Relaxed point defects in In2ZnSnN4 (Pmn21)

Each is one defect in a periodic cell, named by the atoms that it adds and removes. Nearby atoms may have rearranged, and its site needn't be the most stable one. Unless it was free, the lattice is the bulk crystal's, which may come from another functional.

Zn in place of one N atom (In16N31Sn8Zn9, charge +3), loosely relaxed in r2SCAN:
64
Lattice="6.9153 5.9987 -5.598 6.9153 -5.9987 -5.598 -6.9153 5.9987 -5.598" pbc="T T T"
N 6.988 5.184 -14.701
In 5.201 4.012 -13.985
In 8.673 4.005 -13.951
N 3.564 0.907 -12.006
N 6.948 0.955 -11.974
In 1.886 2.151 -11.967
N 10.403 0.944 -11.9
N 1.77 4.214 -11.935
N 3.488 6.967 -11.905
N 5.218 4.066 -11.815
N 8.658 4.055 -11.795
N 1.755 10.048 -11.802
In 5.237 1.987 -11.2
In 8.657 1.98 -11.193
Sn 0.012 5.045 -11.2
Zn 3.505 5.054 -11.2
In 1.735 7.971 -11.186
Sn 6.946 4.983 -11.108
Zn 1.03 1.072 -9.69
N 6.886 -0.893 -9.171
N 10.451 -0.891 -9.172
N 3.465 5.052 -9.153
N 3.445 -0.915 -9.137
N 0.032 5.031 -9.124
N -1.626 7.98 -9.086
N -1.762 1.953 -9
N 5.174 1.958 -9.027
N 8.61 1.966 -9.024
N 6.941 5.072 -9.036
N 1.758 7.959 -9.022
In 8.664 -1.82 -8.542
Sn -3.295 6.927 -8.494
In 5.191 -1.933 -8.378
Sn 3.446 1.013 -8.394
Zn 6.898 1.007 -8.398
Sn 10.307 1.004 -8.373
In -1.711 4.012 -8.376
In 5.186 4.018 -8.405
In 8.691 4.021 -8.374
In 1.757 4.054 -8.378
Zn 0.06 6.995 -8.407
Sn 3.453 6.974 -8.362
Zn -0.559 0.829 -7.957
N 6.929 0.951 -6.36
N 3.437 0.955 -6.315
N 5.213 -1.934 -6.22
N 1.737 4.036 -6.215
N -1.739 4.065 -6.219
N 5.179 4.067 -6.238
N -0.024 0.95 -6.132
N 7.051 -5.007 -5.993
In 5.209 1.987 -5.656
In 5.179 -3.979 -5.585
Zn 3.473 -1.001 -5.625
Sn 6.917 4.941 -5.626
Zn -3.453 5.027 -5.587
Sn -0.017 5.046 -5.637
Zn 3.481 5.035 -5.612
In 1.742 1.997 -5.522
In -1.777 2.052 -5.482
N 3.494 -0.978 -3.588
N -1.72 1.963 -3.325
N 1.796 1.977 -3.269
Zn -0.006 1.001 -2.867

Zn in place of one N atom (In16N31Sn8Zn9, charge -1), loosely relaxed in r2SCAN:
64
Lattice="6.9153 5.9987 -5.598 6.9153 -5.9987 -5.598 -6.9153 5.9987 -5.598" pbc="T T T"
N 6.915 5.063 -14.731
In 5.163 3.999 -13.968
In 8.708 4.073 -14.008
N 3.474 0.917 -12.026
N 1.765 4.092 -11.955
N 6.904 0.98 -11.933
N 10.391 0.974 -11.924
N 3.462 6.961 -11.904
N 5.186 4.062 -11.808
N 8.667 4.064 -11.839
N 1.744 10.063 -11.798
In 1.708 1.984 -11.404
In 5.145 1.978 -11.194
In 8.646 1.998 -11.218
Sn 0.06 5.037 -11.212
Zn 3.441 5.015 -11.2
Sn 6.936 4.988 -11.172
In 1.739 8.004 -11.15
N 3.604 -1.083 -9.162
N -0.072 5.25 -9.16
N 6.926 -0.925 -9.088
N 10.415 -0.909 -9.141
N 6.906 5.004 -9.119
N 3.432 5.09 -9.141
N -1.859 1.945 -9.027
N 5.248 1.929 -9.028
N 8.599 1.964 -9.049
N -1.72 7.992 -9.033
N 1.749 7.986 -8.99
Zn 1.458 1.896 -8.944
In 8.677 -2.01 -8.523
Sn 3.573 0.848 -8.358
Zn 6.927 0.996 -8.383
Sn 10.259 0.98 -8.367
In -1.673 4.023 -8.423
In 5.14 3.991 -8.402
In 8.65 4.011 -8.37
Sn 3.486 7.006 -8.392
Zn -0.007 7.092 -8.374
In 5.277 -2.065 -8.349
In 1.632 4.253 -8.276
Zn -0.513 0.758 -8.239
N 6.969 0.965 -6.353
N -0.013 0.915 -6.336
N -1.695 4.069 -6.259
N 5.248 -1.973 -6.191
N 3.575 0.872 -6.234
N 5.199 4.062 -6.23
N 1.757 4.163 -6.084
In 1.794 2.004 -5.758
In 5.234 -4.035 -5.591
Zn 3.505 -1.036 -5.574
In -1.723 2.026 -5.6
In 5.25 1.997 -5.594
Zn -3.425 5.027 -5.605
Sn 6.925 5.049 -5.626
Zn 3.514 5.06 -5.583
Sn -0.022 5.074 -5.549
N 3.464 -1.005 -3.542
N -1.69 1.905 -3.46
N 1.745 1.911 -3.54
Zn 0.024 0.948 -2.905
Sn 3.483 0.946 -2.896
N -0.049 0.905 -0.886

Zn in place of one N atom (In16N31Sn8Zn9, charge +2, atomic moments summing to 0.7 μB), loosely relaxed in r2SCAN:
64
Lattice="6.9153 5.9987 -5.598 6.9153 -5.9987 -5.598 -6.9153 5.9987 -5.598" pbc="T T T"
N 6.926 5.007 -14.744
In 5.196 4.018 -14.002
In 8.689 4.071 -13.985
N 10.358 0.926 -11.918
N 3.437 0.959 -11.882
N 6.911 0.982 -11.865
N 1.743 4.039 -11.874
N 3.451 6.918 -11.918
N 1.751 10.076 -11.862
N 5.188 4.053 -11.838
N 8.666 4.058 -11.812
In 1.692 1.997 -11.165
In 5.155 2.012 -11.157
In 8.688 2.004 -11.154
Zn 3.441 4.998 -11.205
Sn 6.926 5.011 -11.199
In 1.738 8.01 -11.237
Zn -1.294 5.859 -9.443
N 10.383 -1.002 -9.162
N 3.452 -0.895 -9.158
N 6.915 -0.915 -9.112
N -1.736 1.824 -9.064
N 3.351 5.035 -9.149
N 6.945 5.044 -9.126
N -1.72 7.842 -9.057
N 1.761 7.996 -9.052
N 1.691 1.949 -9.008
N 5.169 1.982 -9.011
N 8.685 1.952 -9.014
In 5.161 -2.004 -8.496
In 8.636 -2.007 -8.453
Zn 6.915 1.037 -8.472
Zn 0.006 0.918 -8.411
Sn 10.36 0.905 -8.387
Sn 3.45 1.006 -8.393
In 1.613 4.01 -8.37
In 8.702 4.016 -8.422
In 5.156 4.052 -8.422
Sn 3.435 6.951 -8.38
In -1.659 3.705 -8.156
Zn 0.142 7.418 -8.154
N -0.004 0.92 -6.366
N 6.936 1.025 -6.447
N 6.919 -5.052 -6.345
N 5.171 -1.974 -6.336
N 3.463 0.947 -6.321
N 5.184 4.102 -6.253
N 1.72 4.058 -6.204
N -1.749 4.004 -6.06
Sn 6.926 -0.954 -5.835
Zn 3.485 -0.994 -5.659
In 5.192 2.05 -5.719
In 5.183 -4.014 -5.641
In 1.713 1.969 -5.632
Zn -3.484 5.025 -5.585
Sn 0.002 5.032 -5.575
Zn 3.454 5.012 -5.612
Sn 6.932 5.029 -5.621
In -1.726 1.885 -5.534
N 3.666 -0.917 -3.523
N 1.684 1.923 -3.459
N -1.744 1.89 -3.397
Zn -0.02 0.965 -2.782
Sn 3.354 1.012 -2.722

Zn in place of one Sn atom (In16N32Sn7Zn9, charge -2), relaxed in r2SCAN:
64
Lattice="6.9153 5.9987 -5.598 6.9153 -5.9987 -5.598 -6.9153 5.9987 -5.598" pbc="T T T"
N 6.917 5.054 -14.715
In 5.172 4.011 -14.004
In 8.663 4.011 -14.004
Sn 3.467 6.975 -13.994
N 3.45 0.93 -11.918
N 10.385 0.93 -11.918
N 6.918 0.954 -11.945
N 3.473 6.941 -11.922
N 1.73 4.067 -11.794
N 5.196 4.059 -11.829
N 8.64 4.059 -11.829
N 1.733 10.03 -11.804
In 1.714 2.035 -11.213
In 5.184 1.984 -11.208
In 8.651 1.984 -11.208
Zn -0.001 5.022 -11.19
Zn 3.418 4.994 -11.207
Sn 6.918 5.027 -11.191
In 1.679 7.908 -11.206
Sn 0.003 11.014 -11.193
N 6.918 -0.942 -9.156
N 3.473 -0.943 -9.146
N 10.36 -0.943 -9.146
N 6.918 5.05 -9.115
N 0.001 5.082 -9.148
N 3.48 5.059 -9.141
N -1.725 1.939 -9.029
N 1.729 1.94 -9.029
N 5.18 1.944 -9.037
N 8.654 1.943 -9.037
N -1.739 7.944 -9.021
N 1.742 7.944 -9.02
In -1.69 4.043 -8.466
In 1.693 4.044 -8.467
Zn 0.002 0.996 -8.4
Sn 3.453 0.976 -8.396
Zn 6.919 0.963 -8.362
In 5.181 4.002 -8.38
In 8.654 4.001 -8.379
Zn 0.001 6.944 -8.423
Sn 3.472 6.976 -8.393
In 5.212 -1.961 -8.323
In 8.622 -1.962 -8.322
N 6.917 0.898 -6.365
N 6.918 -5.07 -6.346
N 0.002 0.949 -6.339
N 3.448 0.942 -6.324
N -1.728 4.058 -6.26
N 1.735 4.059 -6.261
N 5.189 -1.932 -6.198
N 5.188 4.031 -6.207
In 5.207 -3.964 -5.615
Zn 3.501 -1.003 -5.608
In 5.241 1.91 -5.608
In -1.731 2.007 -5.603
In 1.735 2.007 -5.604
Zn -3.45 4.998 -5.601
Sn 0.003 5.021 -5.622
Zn 3.455 4.999 -5.601
N 3.438 -0.94 -3.543
N -1.721 1.958 -3.431
N 1.726 1.958 -3.432
Zn 0.003 0.994 -2.801
Sn 3.448 0.977 -2.795

Zn in place of one Sn atom (In16N32Sn7Zn9, charge -1, atomic moments summing to 0.8 μB), loosely relaxed in r2SCAN:
64
Lattice="6.9153 5.9987 -5.598 6.9153 -5.9987 -5.598 -6.9153 5.9987 -5.598" pbc="T T T"
N 6.918 5.057 -14.714
In 5.179 4.007 -14.006
In 8.661 4.011 -14.003
Sn 3.469 6.973 -13.998
N 6.918 0.95 -11.95
N 10.387 0.919 -11.918
N 3.438 0.951 -11.913
N 3.477 6.944 -11.923
N 1.723 4.091 -11.798
N 5.184 4.057 -11.827
N 8.636 4.053 -11.827
N 1.729 10.037 -11.81
In 1.695 2.033 -11.203
In 5.192 1.981 -11.203
In 8.651 1.977 -11.207
Zn -0.018 5.02 -11.175
Zn 3.425 5.01 -11.204
Sn 6.914 5.029 -11.191
In 1.697 7.922 -11.205
Sn 0.001 11.019 -11.19
N 6.913 -0.943 -9.156
N 0.001 5.078 -9.16
N 3.468 -0.939 -9.15
N 10.366 -0.949 -9.145
N 3.48 5.058 -9.144
N 6.917 5.054 -9.114
N -1.722 1.94 -9.03
N 5.189 1.937 -9.028
N 8.652 1.937 -9.035
N 1.728 1.95 -9.027
N -1.73 7.933 -9.022
N 1.743 7.943 -9.024
In -1.693 4.04 -8.463
In 1.702 4.05 -8.451
Zn 0.004 0.998 -8.398
Sn 3.452 0.976 -8.396
Zn 6.922 0.955 -8.372
In 5.184 4.001 -8.386
In 8.651 3.998 -8.388
Zn 0.011 6.946 -8.423
Sn 3.474 6.977 -8.395
In 5.203 -1.961 -8.332
In 8.62 -1.956 -8.344
N 6.937 0.886 -6.37
N 6.908 -5.06 -6.347
N 3.454 0.931 -6.322
N 0.005 0.951 -6.339
N -1.734 4.068 -6.261
N 1.737 4.053 -6.254
N 5.196 -1.927 -6.2
N 5.197 4.015 -6.209
In 5.191 -3.967 -5.611
Zn 3.49 -1.009 -5.604
In 5.235 1.9 -5.601
In -1.726 2.013 -5.604
In 1.737 2 -5.598
Zn -3.454 5.007 -5.603
Sn 0.003 5.019 -5.622
Zn 3.46 4.988 -5.599
N 3.439 -0.941 -3.546
N -1.721 1.962 -3.432
N 1.727 1.962 -3.423
Zn 0 0.994 -2.804
Sn 3.449 0.975 -2.797

Zn in place of one In atom (In15N32Sn8Zn9, charge -1), loosely relaxed in r2SCAN:
64
Lattice="6.9153 5.9987 -5.598 6.9153 -5.9987 -5.598 -6.9153 5.9987 -5.598" pbc="T T T"
N 6.919 5.056 -14.725
In 5.189 4.011 -14.011
In 8.651 4.016 -14.001
N 10.389 0.947 -11.915
N 3.382 0.987 -11.887
N 6.905 0.951 -11.938
N 3.457 6.929 -11.921
N 1.732 3.97 -11.783
N 5.194 4.059 -11.835
N 8.648 4.063 -11.823
N 1.736 10.048 -11.828
Zn 1.727 1.982 -11.191
In 5.142 1.984 -11.209
In 8.643 1.989 -11.205
Sn 0.03 4.992 -11.2
Zn 3.435 4.976 -11.204
Sn 6.913 5.034 -11.197
In 1.724 7.983 -11.201
Sn 0.033 11.075 -11.204
N 6.929 -0.953 -9.122
N 10.36 -0.955 -9.142
N 3.46 -0.944 -9.148
N 1.721 1.935 -9.119
N 0 5.058 -9.124
N 3.464 5.053 -9.143
N 6.917 5.066 -9.122
N -1.735 1.945 -9.028
N 5.188 1.943 -9.031
N 8.643 1.94 -9.029
N -1.746 7.935 -9.024
N 1.728 7.939 -9.022
In 1.731 3.97 -8.451
In 5.182 -1.979 -8.399
Zn 0.026 1.004 -8.429
Sn 3.425 0.994 -8.44
Zn 6.908 0.978 -8.402
Sn 10.374 0.967 -8.399
In -1.736 4.02 -8.406
In 5.19 4.01 -8.393
In 8.649 4.012 -8.403
Zn -0.012 6.98 -8.397
Sn 3.46 6.966 -8.392
In 8.646 -2.016 -8.344
Sn -3.487 6.985 -8.347
N 0.002 0.951 -6.36
N 3.458 0.951 -6.354
N 6.997 -5.006 -6.321
N 6.921 0.927 -6.346
N 1.735 4.06 -6.26
N 5.187 -1.94 -6.225
N -1.729 4.065 -6.228
N 5.214 4.064 -6.219
In 5.245 -4.018 -5.611
Zn 3.468 -0.967 -5.601
In -1.727 1.988 -5.605
In 1.734 1.994 -5.613
In 5.192 1.978 -5.606
Sn 0.013 5.025 -5.6
Zn 3.464 5.005 -5.603
Zn -3.469 5.058 -5.608
N 3.453 -0.927 -3.542
N 1.726 1.944 -3.458
N -1.727 1.943 -3.427
Zn 0.017 1.002 -2.762

Sn in place of one N atom (In16N31Sn9Zn8, charge +1), loosely relaxed in r2SCAN:
64
Lattice="6.9153 5.9987 -5.598 6.9153 -5.9987 -5.598 -6.9153 5.9987 -5.598" pbc="T T T"
N 6.923 5.073 -14.726
In 5.159 3.984 -13.97
In 8.703 4.048 -14.006
N 6.908 0.969 -11.934
N 10.378 0.959 -11.927
N 1.767 4.087 -11.939
N 3.457 6.949 -11.9
In 1.688 1.934 -11.757
N 5.188 4.06 -11.814
N 8.673 4.055 -11.846
N 1.743 10.068 -11.794
In 5.156 1.983 -11.199
In 8.645 1.993 -11.215
Sn 0.06 5.029 -11.195
Zn 3.45 5.01 -11.199
Sn 6.946 4.969 -11.178
In 1.737 8.003 -11.157
N 3.585 -1.053 -9.142
N 6.914 -0.912 -9.072
N 10.427 -0.902 -9.136
Sn 1.399 1.977 -9.122
N 6.917 4.998 -9.134
N 3.454 5.099 -9.137
N -0.052 5.219 -9.13
N -1.844 1.937 -9.012
N 5.26 1.944 -9.026
N 8.603 1.97 -9.047
N -1.691 7.988 -9.049
N 1.753 7.975 -8.998
In 8.681 -1.96 -8.536
Zn 6.944 1.005 -8.374
Sn 10.255 0.985 -8.361
In -1.682 4.019 -8.408
In 5.163 4.007 -8.394
In 8.657 4.017 -8.369
Sn 3.506 7.033 -8.394
Zn 0 7.092 -8.375
In 5.271 -2.056 -8.339
Sn 3.67 0.831 -8.3
Zn -0.577 0.7 -8.177
In 1.68 4.432 -8.15
N -3.4 6.891 -6.452
N -0.006 0.917 -6.311
N 6.966 0.948 -6.347
N 5.251 -1.977 -6.182
N 3.548 0.886 -6.213
N -1.702 4.064 -6.249
N 5.189 4.05 -6.226
N 1.74 4.146 -6.028
In 1.777 1.998 -5.661
In 5.211 -4.041 -5.587
Zn 3.501 -1.053 -5.583
In -1.742 2.029 -5.604
In 5.263 1.998 -5.601
Zn -3.429 5.021 -5.598
Sn 6.914 5.035 -5.631
Zn 3.527 5.06 -5.566
Sn -0.052 5.079 -5.524
N 3.474 -1.016 -3.56
N -1.692 1.936 -3.473
N 1.761 1.916 -3.439
Zn -0.024 0.924 -2.944
Sn 3.54 0.92 -2.922
N -0.119 0.867 -0.932

Sn in place of one N atom (In16N31Sn9Zn8, charge +3), loosely relaxed in r2SCAN:
64
Lattice="6.9153 5.9987 -5.598 6.9153 -5.9987 -5.598 -6.9153 5.9987 -5.598" pbc="T T T"
N 6.899 4.979 -14.735
In 5.18 3.903 -13.974
In 8.683 4.043 -14.001
Sn 3.428 6.973 -13.949
In 1.676 1.911 -12.056
N 3.513 0.892 -12.015
N 6.908 0.944 -11.939
N 10.352 0.922 -11.934
N 1.793 4.073 -11.933
N 3.474 6.938 -11.895
N 5.198 4.029 -11.82
N 8.676 4.025 -11.844
N 1.743 10.057 -11.807
In 5.155 1.973 -11.166
In 8.643 1.976 -11.185
Sn 6.949 4.942 -11.185
Zn 3.48 4.997 -11.211
In 1.748 7.997 -11.186
Sn 0.781 2.452 -9.485
N 3.576 5.153 -9.157
N 6.895 -0.875 -9.082
N 10.473 -0.917 -9.116
N 3.427 -0.816 -9.128
N 0.206 4.621 -9.145
N 6.977 5.028 -9.146
N -1.615 7.871 -9.078
N -1.689 1.922 -9.006
N 8.657 1.948 -9.018
N 5.206 1.957 -9.001
N 1.764 7.958 -9.024
In 8.677 -1.884 -8.559
Sn -3.319 6.889 -8.496
In 5.159 -1.87 -8.371
Zn 6.929 1.02 -8.366
In 5.26 4.021 -8.401
In 8.684 4.011 -8.373
Sn 3.53 7.082 -8.403
Sn 3.429 1.102 -8.319
In -1.746 4.012 -8.327
Zn 0.086 7.119 -8.327
Zn -0.422 0.583 -8.138
In 2.065 4.398 -7.955
N -0.012 0.912 -6.267
N 6.957 0.936 -6.319
N 5.222 -1.949 -6.207
N 3.457 0.918 -6.243
N 5.18 4.024 -6.236
N -1.747 4.073 -6.197
N 1.728 4.071 -5.937
In 5.166 -4.029 -5.652
Sn 6.977 -0.988 -5.664
Zn 3.475 -1.033 -5.626
In -1.743 2.018 -5.58
In 5.222 1.971 -5.642
Zn -3.481 5.04 -5.57
Sn 6.908 4.993 -5.619
In 1.727 1.94 -5.522
Sn -0.069 5.065 -5.53
Zn 3.585 5.058 -5.514
N 3.507 -1.019 -3.59
N -1.71 2.071 -3.438
N 1.795 1.931 -3.3
Zn -0.113 0.925 -2.943
N -0.146 0.826 -0.916

Sn in place of one N atom (In16N31Sn9Zn8, charge +5), loosely relaxed in r2SCAN:
64
Lattice="6.9153 5.9987 -5.598 6.9153 -5.9987 -5.598 -6.9153 5.9987 -5.598" pbc="T T T"
N 7.004 5.129 -14.769
In 5.274 3.944 -14.148
In 8.753 4.007 -14.076
Zn 5.041 5.913 -12.207
N 3.515 0.99 -11.985
N 6.969 1.007 -12.006
N 3.535 7.058 -12.014
N 10.427 0.928 -11.949
N 8.842 4.042 -11.923
N 1.722 4.07 -11.9
N 5.409 4.072 -11.901
N 1.812 10.071 -11.819
In 1.741 1.999 -11.55
In 5.241 1.997 -11.252
In 8.706 1.993 -11.28
In 1.731 8.007 -11.227
Sn 7.219 4.922 -11.123
Zn 3.216 4.896 -11.016
N 3.529 -0.904 -9.209
N 6.969 -0.882 -9.151
N 10.479 -0.898 -9.158
N 0.064 5.088 -9.17
N -1.647 1.979 -9.079
N 5.219 1.996 -9.085
N 8.645 2.017 -9.106
N 3.501 5.049 -9.112
N 7.004 5.081 -9.111
N -1.644 7.919 -9.104
N 1.789 7.95 -9.077
In 8.713 -1.917 -8.497
Sn 0.237 1.142 -8.544
Sn 10.345 1.057 -8.546
In -1.683 4.093 -8.455
In 5.267 -1.927 -8.394
Sn 3.605 0.95 -8.391
Zn 6.975 1.022 -8.443
In 5.263 4.042 -8.412
In 8.74 4.045 -8.371
Zn 0.07 7.018 -8.438
Sn 3.51 7.01 -8.412
In 1.744 4.178 -8.308
N 6.92 -5.051 -6.387
N -0.05 0.895 -6.406
N 3.463 0.97 -6.352
N 6.964 0.963 -6.415
N 5.243 -1.91 -6.253
N -1.671 4.208 -6.306
N 1.767 4.071 -6.2
N 5.246 4.067 -6.247
In 5.211 -3.969 -5.701
In 5.243 2 -5.668
Sn 6.978 5.027 -5.683
Zn 3.559 -0.972 -5.63
Sn 6.936 -0.931 -5.635
In 1.766 2.023 -5.576
Zn 3.544 5.025 -5.628
Zn -3.414 5.089 -5.649
Sn 0.051 5.122 -5.61
In -1.74 2.298 -5.508
N 3.505 -0.927 -3.604
N -1.682 1.993 -3.421
N 1.776 1.976 -3.427
Zn 0.038 1.015 -2.866
Sn 3.53 0.984 -2.877

Sn in place of one N atom (In16N31Sn9Zn8, charge -1), loosely relaxed in r2SCAN:
64
Lattice="6.9153 5.9987 -5.598 6.9153 -5.9987 -5.598 -6.9153 5.9987 -5.598" pbc="T T T"
N 6.805 4.919 -14.738
In 5.085 3.955 -13.956
In 8.642 4.097 -14.009
N 1.737 4.153 -12.034
N 6.884 0.984 -11.947
N 10.371 0.989 -11.918
N 3.409 6.97 -11.899
N 5.136 4.033 -11.796
N 8.629 4.068 -11.84
N 1.707 10.069 -11.792
In 1.717 2.019 -11.641
In 5.116 1.962 -11.189
In 8.622 2.004 -11.212
Sn 0.049 5.04 -11.199
Zn 3.411 5.026 -11.204
Sn 6.884 4.961 -11.15
In 1.701 8.013 -11.139
N 10.385 -0.906 -9.158
N 3.515 5.221 -9.166
N 3.551 -1.041 -9.147
N 6.88 -0.894 -9.119
Sn 1.409 2.006 -9.062
N 8.584 1.961 -9.051
N 6.902 4.988 -9.102
N -0.06 5.231 -9.136
N -1.755 7.956 -9.056
N -1.905 1.927 -9.002
N 5.285 1.938 -9.03
N 1.738 8.004 -8.981
In 8.635 -1.976 -8.599
Zn 6.939 1.004 -8.373
Sn 10.239 0.975 -8.362
In -1.678 3.996 -8.427
In 5.122 4.002 -8.415
In 8.637 3.995 -8.362
Zn -0.03 7.099 -8.387
Sn 3.512 7.101 -8.381
In 5.25 -2.012 -8.336
Sn 3.64 0.873 -8.337
In 1.758 4.417 -8.25
Zn -0.453 0.712 -8.239
N -3.435 6.886 -6.474
N 6.928 0.967 -6.34
N -1.738 4.068 -6.264
N 5.154 4.063 -6.253
N 5.232 -1.967 -6.177
N -0.102 0.879 -6.242
N 3.521 0.884 -6.236
N 1.714 4.149 -6.067
In 1.707 1.974 -5.749
In 5.221 -4.037 -5.551
Zn 3.47 -1.044 -5.584
In -1.778 2.024 -5.6
In 5.214 2.013 -5.603
Zn -3.467 5.025 -5.606
Sn 6.878 5.043 -5.611
Sn -0.07 5.079 -5.574
Zn 3.493 5.069 -5.586
N 3.453 -1.04 -3.56
N 1.729 1.907 -3.51
N -1.679 1.989 -3.456
Zn -0.025 0.934 -2.925
Sn 3.476 0.905 -2.938
N -0.088 0.895 -0.901

Sn in place of one N atom (In16N31Sn9Zn8, charge +2, atomic moments summing to 0.7 μB), loosely relaxed in r2SCAN:
64
Lattice="6.9153 5.9987 -5.598 6.9153 -5.9987 -5.598 -6.9153 5.9987 -5.598" pbc="T T T"
N 6.929 5.072 -14.719
In 5.167 3.972 -13.974
In 8.699 4.039 -13.997
N 3.509 0.899 -12.022
In 1.672 1.957 -11.995
N 10.372 0.946 -11.924
N 6.906 0.963 -11.935
N 1.777 4.099 -11.932
N 3.461 6.941 -11.898
N 8.677 4.049 -11.839
N 5.199 4.056 -11.818
N 1.745 10.063 -11.79
In 5.16 1.986 -11.181
In 8.642 1.987 -11.205
Sn 0.058 5.02 -11.193
Zn 3.474 5.01 -11.201
Sn 6.952 4.964 -11.176
In 1.738 7.994 -11.163
Sn 1.313 1.995 -9.286
N 3.552 -1.002 -9.125
N 6.911 -0.902 -9.093
N 10.443 -0.899 -9.148
N 6.929 4.999 -9.132
N 3.482 5.107 -9.139
N -0.024 5.171 -9.116
N -1.658 7.97 -9.056
N -1.824 1.927 -8.999
N 5.245 1.946 -9.011
N 8.608 1.968 -9.038
N 1.757 7.969 -9.003
In 8.685 -1.901 -8.549
Zn 6.937 1.009 -8.373
Sn 10.265 0.987 -8.357
In -1.689 4.004 -8.394
In 5.182 4.006 -8.389
In 8.665 4.014 -8.363
Sn 3.513 7.048 -8.39
Zn 0.024 7.077 -8.369
In 5.252 -2.011 -8.341
Sn 3.611 0.89 -8.292
In 1.731 4.463 -8.155
Zn -0.561 0.682 -8.146
N -0.001 0.926 -6.291
N 6.963 0.935 -6.342
N 5.249 -1.975 -6.182
N 3.521 0.897 -6.206
N 5.19 4.044 -6.222
N -1.722 4.064 -6.239
N 1.729 4.097 -6.063
In 5.195 -4.035 -5.58
Zn 3.498 -1.055 -5.589
In -1.752 2.029 -5.595
In 1.767 1.973 -5.587
In 5.26 1.989 -5.613
Zn -3.444 5.026 -5.579
Sn 6.915 5.016 -5.62
Zn 3.532 5.05 -5.573
Sn -0.063 5.07 -5.543
N 3.485 -1.022 -3.562
N -1.694 1.967 -3.46
N 1.781 1.926 -3.338
Zn -0.068 0.904 -2.944
Sn 3.591 0.9 -2.91
N -0.129 0.858 -0.906

Sn in place of one N atom (In16N31Sn9Zn8, charge +4, atomic moments summing to 0.7 μB), loosely relaxed in r2SCAN:
64
Lattice="6.9153 5.9987 -5.598 6.9153 -5.9987 -5.598 -6.9153 5.9987 -5.598" pbc="T T T"
N 6.984 5.121 -14.77
In 5.28 3.917 -14.156
In 8.767 4.055 -14.073
Zn 5.004 5.877 -12.192
N 3.541 0.988 -12.001
N 6.985 0.99 -12.017
N 3.521 7.052 -12.002
N 10.429 0.924 -11.939
N 1.719 4.05 -11.894
N 8.84 4.047 -11.915
N 5.435 4.051 -11.914
N 1.815 10.08 -11.82
In 1.792 1.988 -11.428
In 8.705 1.996 -11.278
In 5.268 1.986 -11.241
In 1.724 8.02 -11.212
Sn 7.215 4.927 -11.115
Zn 3.169 4.925 -10.994
N 6.985 -0.896 -9.166
N 3.519 -0.827 -9.202
N 0.103 5.047 -9.155
N 10.469 -0.923 -9.148
N -1.746 1.985 -9.092
N 5.318 2.001 -9.087
N 8.631 2.019 -9.106
N 3.52 5.073 -9.11
N 7.02 5.103 -9.1
N -1.636 7.894 -9.13
N 1.79 7.979 -9.063
In 8.703 -1.954 -8.485
Sn 10.306 1.036 -8.54
Sn 3.523 1.122 -8.494
Sn 0.132 1.153 -8.533
In -1.68 4.089 -8.453
In 5.235 -1.856 -8.401
Zn 6.977 1.009 -8.44
In 5.281 4.042 -8.429
In 8.75 4.045 -8.374
Zn 0.085 6.994 -8.445
Sn 3.502 7.018 -8.401
In 1.796 4.047 -8.349
N 6.953 -5.029 -6.361
N -0.095 0.883 -6.37
N 3.464 0.968 -6.409
N 6.979 0.952 -6.404
N 5.245 -1.903 -6.256
N 5.252 4.067 -6.257
N -1.666 4.19 -6.299
N 1.778 4.051 -6.222
In 5.212 -3.961 -5.708
Zn 3.563 -0.944 -5.654
In 5.229 1.983 -5.704
Sn 6.977 5.035 -5.682
Sn 6.938 -0.941 -5.621
In 1.778 2.001 -5.599
Zn 3.542 5.012 -5.63
Zn -3.401 5.094 -5.633
Sn 0.072 5.102 -5.629
In -1.737 2.281 -5.484
N 3.513 -0.93 -3.614
N 1.779 1.961 -3.453
N -1.694 2.027 -3.387
Sn 3.53 0.982 -2.884
Zn 0.045 1.042 -2.843

Sn in place of one Zn atom (In16N32Sn9Zn7, charge +2), loosely relaxed in r2SCAN:
64
Lattice="6.9153 5.9987 -5.598 6.9153 -5.9987 -5.598 -6.9153 5.9987 -5.598" pbc="T T T"
N 6.916 5.049 -14.725
In 5.146 3.968 -13.988
In 8.687 3.969 -13.987
N 6.917 0.943 -11.955
N 3.466 0.933 -11.922
N 10.368 0.933 -11.922
N 3.471 6.939 -11.92
N 1.737 4.069 -11.828
N 5.191 4.058 -11.828
N 8.643 4.058 -11.828
N 1.735 10.047 -11.818
In 1.749 2.006 -11.266
In 5.197 1.978 -11.206
In 8.636 1.978 -11.206
Zn 3.466 5.011 -11.199
Sn 6.917 4.981 -11.162
In 1.72 7.973 -11.203
N 3.45 -0.944 -9.152
N 10.383 -0.943 -9.151
N 3.466 5.051 -9.155
N 6.916 -0.928 -9.125
N 0.001 5.054 -9.131
N 6.916 5.071 -9.107
N -1.728 1.946 -9.036
N 1.73 1.946 -9.036
N 5.183 1.954 -9.035
N 8.649 1.954 -9.035
N -1.725 7.93 -9.034
N 1.727 7.931 -9.034
In 5.194 -1.975 -8.404
In 8.639 -1.974 -8.403
Sn 0.002 0.989 -8.413
Sn 3.507 0.954 -8.382
Zn 6.917 0.994 -8.404
Sn 10.326 0.955 -8.382
In 5.181 4.014 -8.395
In 8.652 4.014 -8.395
In -1.739 4.07 -8.389
In 1.742 4.07 -8.389
Sn -3.455 6.965 -8.397
Zn 0.002 6.984 -8.401
Sn 3.457 6.965 -8.397
N 6.917 0.942 -6.36
N 6.916 -5.048 -6.31
N 0.002 0.943 -6.34
N 3.447 0.941 -6.321
N 5.182 -1.93 -6.23
N 5.184 4.048 -6.22
N -1.723 4.053 -6.229
N 1.727 4.054 -6.229
In 5.168 -3.992 -5.668
Sn 6.917 5.008 -5.651
Zn 3.454 -0.988 -5.601
Sn 6.917 -0.969 -5.604
In -1.762 2.015 -5.558
In 1.766 2.015 -5.558
In 5.198 1.973 -5.605
Zn -3.457 5.011 -5.603
Sn 0.002 5.034 -5.594
Zn 3.461 5.011 -5.602
N 3.452 -0.948 -3.557
N -1.724 1.944 -3.409
N 1.726 1.944 -3.409
Zn 0.001 0.995 -2.785
